Relaxed structures: amorphous SiO2/HfO2 with an oxide layer of 50% P and 50% Sr

Each slab has the added oxide between SiO2 below and HfO2 above. Learned potentials melted, quenched and relaxed it. DFT then relaxed only its middle, for up to 12 steps.

A slab (Hf24O110P4Si24Sr4), relaxed in r2SCAN:
166
Lattice="10.5 0 0 0 10.5 0 0 0 30" pbc="T T F"
O 8.393 4.509 5.233
O 8.244 7.063 5.223
O 7.973 9.884 5.307
O 0.347 5.81 5.444
O 7.394 2.097 5.575
O 5.726 4.216 5.708
O 3.001 4.612 5.737
Si 9.213 5.822 5.759
O 9.852 1.128 5.911
Si 7.237 3.66 6.011
Si 8.248 0.815 6.083
Si 8.273 8.459 6.064
O 0.649 3.451 6.154
Si 1.443 4.853 6.247
O 4.195 2.248 6.344
Si 4.308 3.884 6.431
O 9.821 8.393 6.501
Si 0.405 1.994 6.791
O 1.873 1.411 7.042
O 1.326 9.439 7.311
Si 3.43 1.327 7.431
O 9.158 5.789 7.386
O 7.431 8.527 7.479
O 3.8 10.243 7.536
O 7.784 0.582 7.637
O 7.485 3.846 7.624
O 1.698 5.361 7.778
Si 0.031 8.687 7.904
O 4.382 4.26 8.035
O 3.086 7.684 8.098
O 10.147 2.132 8.187
Si 2.68 9.255 8.159
Si 8.338 4.94 8.482
Si 7.905 9.722 8.518
Si 1.965 6.646 8.717
O 0.535 7.417 8.774
O 9.495 9.501 8.848
O 3.798 1.893 8.903
O 7.348 5.963 9.291
Si 4.397 3.337 9.361
O 9.203 4.054 9.58
O 6.721 9.711 9.569
Si 9.745 2.49 9.747
O 2.332 9.679 9.682
O 5.822 3.206 10.159
O 2.518 6.387 10.173
O 8.559 1.51 10.345
O 3.461 4.051 10.446
Si 7.279 6.487 10.828
O 0.456 2.339 10.861
Si 6.059 9.399 10.998
O 8.793 6.809 11.232
O 6.356 7.789 11.208
O 4.461 9.616 11.17
Si 2.844 9.698 11.209
Si 6.233 3.688 11.664
O 6.697 5.245 11.713
Si 2.156 6.724 11.697
O 6.734 0.056 11.885
O 2.148 0.487 11.914
Si 7.945 1.167 11.858
O 0.699 6.139 11.943
O 2.284 8.329 11.956
Si 3.439 4.185 12.054
Si 1.319 1.933 12.237
O 7.27 2.644 12.313
O 2.351 3.153 12.515
O 3.23 5.764 12.511
Si 9.718 6.454 12.513
O 4.912 3.782 12.648
O 8.963 0.733 12.956
O 9.134 5.288 13.467
O 9.784 7.695 13.532
O 0.676 1.748 13.67
Sr 0.389 9.796 13.909
Sr 5.22 5.919 14.594
O 2.779 9.043 14.672
Sr 9.094 2.444 14.756
O 0.864 5.965 15.13
O 3.004 4.504 15.234
Hf 9.253 6.457 15.198
O 7.41 7.174 15.249
O 9.606 0.215 15.904
P 2.118 5.57 15.854
O 3.111 6.824 15.871
O 4.936 8.34 15.892
P 3.402 8.438 15.88
O 8.745 4.682 16.115
O 9.907 8.237 16.218
O 4.884 1.893 16.734
P 9.581 9.57 16.889
O 7.392 2.377 16.967
O 5.971 5.705 16.951
Sr 2.672 2.724 17.067
Hf 6.665 7.613 17.118
O 2.798 9.003 17.16
O 1.773 5.132 17.278
P 6.062 2.004 17.647
Hf 7.51 4.622 17.637
O 8.179 9.456 17.616
O 0.212 9.822 17.943
O 8.131 6.601 18.146
O 0.368 2.648 18.437
O 6.097 0.723 18.583
O 5.915 3.314 18.552
O 5.68 8.167 18.716
O 3.174 6.937 18.849
Hf 1.888 8.552 18.94
O 2.808 0.684 19.029
O 0.532 7.095 19.093
Hf 0.818 0.887 19.312
O 3.134 3.827 19.252
O 8.404 4.468 19.443
Hf 1.865 5.428 19.405
Hf 7.715 10.087 19.673
O 8.992 1.12 19.756
Hf 9.716 3.14 20.126
Hf 9.152 6.57 20.058
Hf 4.477 0.209 20.212
Hf 4.611 7.402 20.229
O 8.637 8.531 20.183
Hf 4.782 3.834 20.254
O 3.348 8.999 20.38
O 0.851 9.61 20.414
O 0.189 5.003 20.533
O 5.602 5.616 20.528
O 5.377 1.954 20.713
O 5.942 9.377 20.829
O 0.951 2.038 20.858
O 2.649 5.984 21.131
O 7.965 6.309 21.729
O 10.252 7.317 21.899
O 9.583 3.196 22.128
O 4.558 3.749 22.275
Hf 0.483 9.279 22.349
O 4.575 0.37 22.434
O 7.189 0.368 22.384
O 9.896 0.472 22.412
O 7.086 3.815 22.393
O 4.625 7.219 22.399
O 1.804 3.842 22.617
Hf 1.134 5.838 22.6
Hf 6.066 2.096 22.77
Hf 6.172 5.629 22.8
O 1.876 0.183 22.942
Hf 0.733 2.04 22.877
O 1.897 7.787 23.148
Hf 5.972 9.309 23.113
Hf 8.747 7.051 23.472
O 6.771 7.577 23.602
Hf 8.658 3.743 23.796
O 10.05 5.475 23.808
Hf 8.526 0.429 23.948
Hf 3.352 3.845 23.92
O 9.486 8.95 23.911
Hf 3.451 0.565 24.081
Hf 3.592 7.192 24.057
O 4.699 2.166 24.311
O 7.419 2.181 24.279
O 7.62 5.417 24.298
O 4.777 5.457 24.319
O 9.895 2.099 24.43
O 2.322 5.6 24.361
O 2.221 2.175 24.483
O 4.153 9.146 24.506
O 6.91 9.986 24.688

A slab (Hf24O110P4Si24Sr4), relaxed in r2SCAN:
166
Lattice="10.5 0 0 0 10.5 0 0 0 30" pbc="T T F"
O 4.413 2.258 5.368
O 3.94 5.146 5.418
O 2.058 3.404 5.557
O 4.41 7.723 5.672
O 2.868 0.084 5.829
O 1.858 6.798 5.827
O 5.436 10.142 5.759
Si 3.628 3.621 5.902
O 9.622 7.086 5.876
O 7.02 7.79 6.034
Si 4.308 0.776 6.117
O 0.536 1.276 6.065
Si 3.434 6.524 6.154
O 0.703 9.109 6.246
Si 5.616 8.594 6.323
O 10.113 3.799 6.397
Si 0.883 2.815 6.486
O 7.891 5.193 6.507
Si 0.564 7.515 6.504
Si 8.194 6.815 6.628
Si 1.424 10.497 6.565
O 8.135 2.381 7.219
Si 8.693 3.921 7.171
O 3.928 3.719 7.491
O 4.317 1.161 7.708
O 3.536 6.479 7.764
O 5.439 8.671 7.94
O 1.507 2.741 8.002
O 0.491 7.145 8.1
O 1.609 0.13 8.187
O 6.822 0.281 8.236
O 8.406 7.182 8.208
Si 4.563 2.6 8.445
Si 7.302 1.797 8.503
O 6.127 2.892 8.543
O 8.848 4.271 8.732
Si 1.221 1.483 8.989
Si 9.74 7.282 9.147
Si 6.03 9.64 9.09
O 10.131 1.431 9.167
Si 3.43 6.174 9.341
O 2.559 4.823 9.685
O 9.885 8.734 9.842
O 4.968 6.023 9.921
O 7.834 1.704 10.047
O 4.095 2.747 9.966
O 7.083 8.871 10.046
O 2.646 7.383 10.1
O 4.92 10.246 10.132
Si 8.829 4.639 10.29
O 9.637 6.083 10.294
O 1.753 2.109 10.407
Si 2.743 3.431 10.506
Si 9.364 1.734 10.56
O 7.289 4.826 10.803
O 9.529 3.324 11.049
Si 5.987 5.74 11.167
Si 10.016 9.28 11.375
O 9.86 0.441 11.466
Si 2.41 7.876 11.638
Si 7.153 8.564 11.635
O 6.609 7.065 11.845
Si 4.645 10.141 11.76
O 0.945 8.608 11.853
O 3.575 8.922 11.986
O 2.753 3.873 12.059
O 8.688 8.709 12.139
O 5.049 5.08 12.325
O 6.102 9.557 12.398
O 2.672 6.535 12.574
O 4.242 0.861 12.668
Si 3.487 5.132 12.88
Sr 2.334 2.126 13.92
O 1.113 0.098 14.302
O 3.515 4.72 14.394
O 0.697 4.082 14.703
O 9.197 10.09 14.824
Sr 5.403 10.348 14.858
O 7.007 1.681 15.01
Sr 5.682 3.66 15.115
O 0.522 8.272 15.147
P 0.172 9.729 15.084
O 4.169 1.838 15.616
Sr 1.835 6.27 15.792
O 9.633 2.535 15.988
P 0.356 3.452 16.041
O 4.444 7.14 16.099
Hf 8.322 0.961 16.15
O 1.589 2.585 16.443
O 0.163 10.302 16.673
O 6.945 10.012 16.78
O 2.655 10.067 16.873
O 0.095 4.609 17.049
O 6.106 5.32 16.984
P 4.803 6.173 17.177
Hf 3.25 1.519 17.285
O 3.609 5.214 17.444
P 1.344 10.01 17.696
O 7.89 1.618 18.099
O 1.087 8.692 18.326
O 4.884 1.04 18.486
O 1.432 0.75 18.594
O 5.15 6.814 18.566
Hf 6.621 10.476 18.66
O 3.108 2.819 18.754
O 1.412 6.253 18.777
O 8.513 6.726 18.852
Hf 6.866 5.317 19.119
Hf 10.088 5.289 19.052
Hf 2.783 4.777 19.392
O 8.435 3.992 19.469
O 5.434 4.052 19.53
O 0.888 3.847 19.621
O 8.407 10.194 19.632
O 6.336 8.891 19.903
Hf 8.475 1.889 20.052
Hf 1.422 7.763 20.25
O 3.16 8.788 20.165
Hf 1.615 2.096 20.335
Hf 4.692 2.332 20.268
Hf 8.491 8.227 20.34
Hf 4.762 7.762 20.389
O 6.592 1.353 20.613
O 10.3 8.802 20.641
O 10.246 1.381 20.746
O 3.232 6.273 20.721
O 3.222 0.982 20.811
O 10.277 6.218 20.795
O 6.623 6.37 20.768
O 3.131 3.579 20.974
O 1.435 2.258 22.406
O 4.937 2.256 22.404
O 8.437 2.256 22.404
O 1.435 7.509 22.414
O 4.935 7.507 22.409
O 8.441 7.506 22.412
O 1.438 4.983 22.606
O 4.937 4.982 22.605
O 8.44 4.981 22.604
O 1.438 10.231 22.603
O 4.939 10.23 22.601
O 8.442 10.229 22.604
Hf 3.188 0.846 22.889
Hf 6.691 0.844 22.888
Hf 10.189 0.846 22.891
Hf 3.187 6.097 22.897
Hf 6.689 6.095 22.895
Hf 10.188 6.097 22.898
Hf 1.437 3.509 23.992
Hf 4.937 3.507 23.99
Hf 8.438 3.507 23.99
Hf 1.438 8.762 23.996
Hf 4.939 8.76 23.993
Hf 8.44 8.759 23.995
O 3.19 2.215 24.36
O 6.688 2.215 24.358
O 10.185 2.214 24.363
O 3.187 4.655 24.42
O 6.688 4.655 24.418
O 10.188 4.654 24.42
O 3.193 7.466 24.369
O 6.686 7.467 24.363
O 10.186 7.464 24.372
O 3.187 9.908 24.416
O 6.69 9.908 24.415
O 10.191 9.906 24.419

A slab (Hf24O110P4Si24Sr4), relaxed in r2SCAN:
166
Lattice="10.5 0 0 0 10.5 0 0 0 30" pbc="T T F"
O 3.448 8.718 5.337
O 0.634 7.739 5.491
O 6.03 9.548 5.466
O 8.596 8.468 5.825
O 4.009 0.845 5.933
Si 4.506 9.771 6.048
O 7.993 0.663 6.098
Si 2.166 7.961 6.062
O 9.42 3.087 6.216
Si 7.485 9.611 6.239
O 9.349 5.873 6.308
O 2.666 6.396 6.289
O 3.148 3.468 6.4
Si 9.773 7.464 6.381
O 10.472 0.589 6.482
Si 9.185 1.55 6.776
Si 3.411 1.947 6.995
Si 9.834 4.478 7.022
Si 2.521 4.906 6.997
O 0.948 4.583 7.171
O 1.863 9.152 7.177
Si 1.078 0.036 7.538
O 4.611 9.432 7.646
O 2.069 1.305 7.654
O 7.209 9.273 7.802
O 10.144 7.732 7.958
O 4.399 2.02 8.293
O 8.902 1.745 8.376
O 3.348 5.159 8.354
O 9.188 4.302 8.51
Si 5.838 8.989 8.6
O 0.243 10.16 8.878
O 5.655 7.423 8.989
Si 10.284 8.648 9.284
Si 9.163 2.949 9.42
Si 3.925 2.102 9.851
O 5.736 9.878 9.94
Si 3.244 5.017 9.956
O 8.84 8.808 10.039
O 3.082 3.443 10.152
O 0.046 2.544 10.258
O 0.808 7.981 10.326
O 7.956 3.139 10.489
Si 5.721 6.769 10.5
O 3.036 0.925 10.605
O 4.669 5.553 10.56
O 1.945 5.706 10.591
O 7.26 6.554 10.943
O 5.082 2.033 11.021
O 9.059 0.705 11.165
Si 0.91 6.715 11.363
Si 8.648 9.659 11.385
O 9.89 6.036 11.464
Si 5.676 9.443 11.488
O 5.144 7.893 11.594
Si 10.219 1.75 11.651
Si 3.968 1.223 11.99
O 7.18 9.557 12.038
Si 8.005 3.257 12.11
Si 8.372 6.173 12.125
O 4.625 10.248 12.4
O 9.718 9.143 12.491
O 9.542 2.904 12.563
O 7.733 4.739 12.588
O 0.572 0.87 12.792
O 1.507 7.057 12.808
O 7.088 2.236 12.963
O 3.305 1.998 13.166
O 8.481 7 13.465
Si 10.088 10.266 13.563
Sr 3.599 8.05 13.933
O 8.792 0.55 14.1
Si 7.515 1.51 14.341
Sr 0.291 6.079 14.7
O 6.152 0.775 14.796
O 0.394 9.553 14.803
Sr 2.055 1.78 15.038
O 3.71 10.432 15.101
O 4.978 6.112 15.188
O 0.018 3.311 15.335
O 5.614 8.903 15.363
O 8.011 2.61 15.453
Sr 7.228 7.059 15.454
P 5.156 10.324 15.587
O 2.554 5.911 15.669
O 8.741 5.005 15.767
O 8.626 9.066 15.905
P 9.161 3.564 15.975
P 10.064 9.271 16.208
P 3.947 5.849 16.277
O 0.161 7.976 16.805
O 10.445 0.096 16.919
O 5.265 0.367 17.006
O 4.227 4.504 17.04
O 4.091 6.949 17.382
O 9.238 3.231 17.494
O 3.767 2.193 18.701
O 6.333 2.333 18.739
O 1.076 5.747 18.737
O 9.038 5.863 18.724
O 0.861 2.282 18.84
Hf 5.03 3.898 18.823
O 6.104 5.771 18.811
O 6.401 9.197 18.799
O 9.149 9.226 18.825
O 3.882 9.339 18.85
O 1.154 9.245 18.922
Hf 10.43 0.373 18.98
Hf 4.997 0.534 19.008
Hf 10.257 4.163 18.996
Hf 10.264 7.533 19.036
Hf 5.066 7.663 19.005
O 8.784 0.799 20.1
O 3.505 4.224 20.118
Hf 2.373 2.279 20.234
Hf 7.586 5.802 20.244
O 8.754 3.91 20.301
O 3.537 7.342 20.315
Hf 2.504 9.285 20.341
Hf 7.707 9.287 20.268
Hf 7.488 2.313 20.367
Hf 2.256 5.783 20.368
O 8.769 7.508 20.537
O 3.528 0.585 20.57
O 6.272 0.526 20.737
O 6.207 4.023 20.748
O 1.033 0.524 20.756
O 0.994 4.045 20.765
O 0.976 7.48 20.766
O 6.267 7.519 20.76
O 2.145 2.282 22.426
O 7.395 2.272 22.427
O 2.147 5.77 22.421
O 7.396 5.774 22.424
O 2.147 9.273 22.425
O 7.398 9.268 22.426
O 4.87 2.271 22.619
O 10.118 2.276 22.617
O 4.872 5.771 22.617
O 10.121 5.774 22.614
O 4.871 9.27 22.617
O 10.123 9.277 22.619
Hf 0.735 0.527 22.91
Hf 5.986 0.521 22.91
Hf 0.738 4.025 22.907
Hf 5.987 4.023 22.909
Hf 0.738 7.523 22.905
Hf 5.99 7.521 22.91
Hf 3.401 2.273 24.008
Hf 8.652 2.273 24.01
Hf 3.402 5.771 24.005
Hf 8.655 5.772 24.007
Hf 3.403 9.27 24.007
Hf 8.653 9.271 24.008
O 2.109 0.528 24.379
O 4.549 0.519 24.432
O 7.358 0.522 24.38
O 9.799 0.524 24.435
O 2.11 4.029 24.383
O 4.552 4.021 24.433
O 7.361 4.026 24.38
O 9.802 4.024 24.433
O 2.111 7.522 24.377
O 4.551 7.521 24.433
O 7.362 7.523 24.383
O 9.803 7.522 24.429

A slab (Hf24O110P4Si24Sr4), relaxed in r2SCAN:
166
Lattice="10.5 0 0 0 10.5 0 0 0 29" pbc="T T F"
O 6.463 9.793 5.012
O 0.962 0.732 5.066
O 8.982 10.395 5.073
O 3.79 0.089 5.294
O 9.45 2.54 5.314
O 8.366 7.775 5.25
O 7.145 3.904 5.393
O 9.337 5.275 5.623
Si 7.912 9.303 5.591
Si 9.97 1.032 5.673
O 4.889 5.607 5.696
O 4.597 8.189 5.74
Si 2.286 0.317 5.93
O 4.737 3.018 5.936
Si 5.062 9.721 5.85
Si 8.681 3.822 5.961
Si 5.747 4.28 6.128
Si 9.066 6.73 6.305
Si 4.341 6.861 6.601
O 0.046 7.358 6.635
O 1.889 9.407 6.641
O 2.49 1.681 6.803
O 2.732 6.909 6.947
Si 3.699 2.698 7.126
Si 1.471 7.931 7.199
O 7.829 9.237 7.225
O 9.979 0.842 7.289
O 5.452 10.163 7.389
O 8.748 3.639 7.581
O 8.011 6.479 7.565
O 3.157 4.156 7.666
O 6.177 4.528 7.679
O 5.326 6.929 7.911
O 4.516 2.015 8.345
O 0.675 4.201 8.305
Si 6.609 5.971 8.285
Si 6.807 9.943 8.279
O 7.717 0.692 8.802
Si 9.363 0.834 8.792
Si 9.741 3.696 8.849
O 1.11 8.138 8.766
Si 2.168 4.191 8.974
O 9.747 2.228 9.509
O 6.596 8.91 9.515
O 10.124 10.185 9.622
O 2.442 2.75 9.733
O 9.05 7.875 9.7
Si 3.758 1.721 9.772
Si 10.492 8.623 9.818
O 2.304 5.539 9.878
O 7.069 6.266 9.895
O 3.557 0.132 9.994
O 9.192 4.708 9.997
Si 7.58 7.934 10.325
O 4.693 5.159 10.434
O 3.657 7.846 10.602
O 6.847 3.788 10.808
Si 3.453 6.235 10.845
O 4.702 2.37 10.921
Si 7.89 4.991 10.87
Si 5.265 3.842 11.239
Si 3.747 9.448 11.217
O 0.529 8.218 11.269
O 7.486 8.052 11.895
O 2.316 9.734 12.005
O 4.975 9.794 12.116
O 8.056 5.654 12.284
O 3.247 5.938 12.423
P 1.083 8.964 12.571
O 5.034 4.06 12.813
O 5.649 6.582 12.981
O 0.03 9.939 13.022
Si 7.225 6.889 13.059
Si 4.489 5.517 13.403
O 1.42 7.915 13.566
O 10.145 4.093 13.832
Sr 5.26 0.736 14.09
Sr 10.271 1.495 14.275
O 7.721 7.152 14.522
O 7.754 1.153 14.599
O 2.039 4.342 14.587
O 2.779 1.622 14.719
P 0.546 4.389 14.995
O 4.375 5.364 14.972
Sr 9.932 7.921 14.991
O 5.156 2.65 15.82
O 0.301 5.729 15.758
P 7.866 0.347 15.886
Hf 3.476 3.714 15.938
O 6.675 9.839 15.946
O 9.207 10.128 15.938
P 2.721 0.709 15.951
O 0.393 3.144 15.966
O 1.401 10.414 16.003
O 3.93 10.308 16.062
Sr 6.192 6.236 16.645
O 7.678 1.274 17.144
O 2.643 1.765 17.156
O 7.36 4.284 17.375
O 4.612 4.42 17.546
O 2.118 4.514 17.475
O 9.841 7.923 17.556
O 4.764 8.003 17.642
Hf 6.003 2.877 17.736
O 1.869 7.965 17.653
Hf 0.612 9.65 17.848
Hf 5.675 9.729 17.804
O 10.31 1.088 17.873
Hf 0.727 6.244 17.949
Hf 0.707 2.906 18.042
O 10.028 4.552 17.992
O 5.057 1.062 18.06
O 7.425 9.634 18.808
O 7.464 6.412 18.877
O 2.162 10.096 18.992
Hf 8.678 1.077 19.14
Hf 8.399 4.552 19.117
Hf 3.391 7.913 19.137
Hf 3.405 4.599 19.227
Hf 8.605 7.957 19.226
Hf 3.42 1.161 19.252
O 7.402 2.66 19.318
O 2.158 2.79 19.448
O 2.104 6.206 19.407
O 4.711 2.927 19.643
O 9.91 9.735 19.605
O 9.879 2.745 19.679
O 4.575 6.269 19.691
O 9.957 6.394 19.668
O 4.599 9.687 19.657
O 3.484 1.038 21.314
O 8.738 1.044 21.3
O 3.485 4.527 21.321
O 8.738 4.539 21.3
O 3.487 8.025 21.314
O 8.74 8.037 21.298
O 0.762 1.04 21.51
O 6.008 1.04 21.498
O 0.763 4.538 21.513
O 6.01 4.537 21.503
O 0.766 8.04 21.505
O 6.011 8.036 21.494
Hf 4.89 2.788 21.8
Hf 10.147 2.79 21.792
Hf 4.893 6.286 21.799
Hf 10.148 6.29 21.788
Hf 4.895 9.786 21.791
Hf 10.15 9.789 21.789
Hf 2.23 1.036 22.901
Hf 7.478 1.04 22.883
Hf 2.228 4.535 22.905
Hf 7.482 4.54 22.885
Hf 2.23 8.035 22.899
Hf 7.481 8.039 22.88
O 8.769 9.79 23.25
O 1.078 2.787 23.329
O 3.521 2.78 23.278
O 6.33 2.789 23.319
O 8.769 2.793 23.257
O 1.077 6.29 23.325
O 3.52 6.284 23.273
O 6.33 6.293 23.319
O 8.77 6.293 23.252
O 1.079 9.787 23.326
O 3.522 9.781 23.262
O 6.33 9.789 23.313

A slab (Hf24O110P4Si24Sr4), relaxed in r2SCAN:
166
Lattice="10.5 0 0 0 10.5 0 0 0 30" pbc="T T F"
O 3.967 4.629 5.285
O 3.258 1.998 5.521
O 1.226 3.705 5.577
O 4.621 7.228 5.618
Si 2.859 3.557 5.88
O 6.643 5.344 5.948
Si 5.016 5.669 6.032
O 9.648 1.973 6.349
O 9.304 4.615 6.328
O 6.356 9.007 6.283
O 3.869 9.921 6.337
O 8.404 7.239 6.386
O 8.76 9.915 6.51
Si 10.417 3.417 6.559
Si 4.815 8.59 6.552
Si 8.084 5.656 6.713
Si 3.644 0.997 6.767
Si 7.81 8.662 6.915
Si 8.967 0.831 7.298
O 5.014 1.647 7.356
O 2.965 3.715 7.492
O 4.716 5.544 7.61
O 2.458 1.23 7.91
O 7.546 1.38 7.856
O 0.539 3.223 8.078
O 4.599 8.04 8.082
O 8.011 5.58 8.342
O 2.336 6.853 8.266
Si 2.073 2.758 8.444
Si 6.07 1.26 8.503
Si 3.93 6.607 8.508
O 7.625 8.585 8.548
O 9.85 0.458 8.592
O 5.637 10.237 8.871
O 10.43 6.488 9.066
O 0.984 8.976 9.157
Si 1.23 7.392 9.329
Si 9.047 5.809 9.545
Si 6.591 9.174 9.647
O 5.995 2.167 9.82
Si 0.111 10.195 9.83
O 2.565 3.148 9.924
O 4.085 6.111 10.035
O 9.33 4.381 10.251
O 0.85 1 10.499
O 5.728 8.107 10.49
O 8.327 6.764 10.615
O 1.804 7.155 10.847
O 7.388 10.015 10.786
O 9.972 9.433 11.136
Si 3.136 6.37 11.326
Si 6.027 2.485 11.403
Si 3.016 3.397 11.461
O 4.583 3.129 11.737
O 7.312 3.41 11.692
Si 8.855 3.894 11.724
O 2.747 4.932 11.926
Si 0.646 1.674 11.98
O 9.905 2.737 12.137
Si 5.549 7.781 12.072
Si 8.133 6.623 12.212
O 2.062 2.41 12.319
O 3.981 7.365 12.334
Si 7.009 10.302 12.345
O 6.184 1.188 12.365
O 6.524 6.57 12.492
O 8.847 5.226 12.684
Si 9.763 9.396 12.795
O 8.747 7.918 12.902
O 5.938 9.157 12.862
O 0.379 0.495 13.031
O 8.405 10.366 13.172
O 0.212 8.794 13.959
Sr 2.506 9.596 14.072
O 1.615 5.415 14.822
O 1.663 2.785 15.12
O 4.279 0.724 15.251
Sr 9.771 1.155 15.316
O 9.999 4.056 15.339
Sr 9.409 7.291 15.379
O 7.587 2.127 15.541
P 0.997 4.139 15.461
O 7.185 6.236 15.6
O 4.567 6.245 15.661
O 2.625 8.244 15.964
O 1.5 0.172 16.182
Hf 5.978 1.495 16.272
Hf 2.917 1.584 16.378
P 5.91 6.327 16.418
O 8.54 9.7 16.414
O 4.553 2.938 16.516
Hf 2.614 6.34 16.455
O 1.445 4.408 16.933
Sr 8.187 4.074 17.175
O 5.89 7.648 17.234
O 5.956 5.111 17.384
O 1.035 7.142 17.632
O 6.155 0.087 17.697
Hf 1.794 9.177 17.652
O 3.526 0.017 17.844
P 8.868 9.28 17.83
O 8.894 7.754 17.887
O 10.274 2.093 18.096
O 6.492 2.563 18.134
O 3.461 5.38 18.089
O 10.334 9.731 18.147
O 2.889 2.553 18.333
Hf 4.741 3.744 18.388
Hf 5.048 9.064 18.431
O 3.33 8.051 18.553
O 9.84 4.905 18.725
Hf 0.917 3.682 18.789
O 8.237 10.127 19.008
O 7.364 5.587 19.514
Hf 10.197 0.861 19.646
Hf 6.662 1.139 19.594
Hf 10.104 6.724 19.556
O 1.601 10.344 19.564
Hf 3.19 0.999 19.742
Hf 2.958 6.413 19.781
O 1.582 5.066 20.029
O 4.99 10.291 20.032
O 4.904 2.394 20.094
O 5.466 7.485 20.072
O 8.429 1.962 20.193
O 4.987 5.146 20.217
O 1.354 7.63 20.236
O 1.28 2.255 20.253
P 6.214 6.097 20.256
O 8.636 7.712 20.361
O 3.18 1.146 21.846
O 6.677 1.148 21.845
O 10.175 1.146 21.842
O 3.18 6.396 21.845
O 6.673 6.397 21.847
O 10.178 6.396 21.842
O 3.181 3.673 22.038
O 6.674 3.674 22.039
O 10.179 3.671 22.037
O 3.18 8.923 22.038
O 6.676 8.925 22.036
O 10.178 8.923 22.037
Hf 1.43 2.558 22.325
Hf 4.927 2.556 22.329
Hf 8.427 2.558 22.326
Hf 1.428 7.809 22.323
Hf 4.928 7.806 22.327
Hf 8.427 7.809 22.326
Hf 3.18 5.143 23.428
Hf 6.677 5.142 23.43
Hf 10.179 5.143 23.425
Hf 3.18 10.392 23.429
Hf 6.679 10.394 23.429
Hf 10.179 10.396 23.426
O 1.424 1.189 23.799
O 4.932 1.187 23.805
O 8.43 1.187 23.801
O 1.425 6.437 23.795
O 4.928 6.436 23.803
O 8.43 6.434 23.796
O 1.431 3.995 23.852
O 4.926 3.993 23.86
O 8.427 3.993 23.852
O 1.431 9.247 23.85
O 4.929 9.244 23.856
O 8.427 9.245 23.852
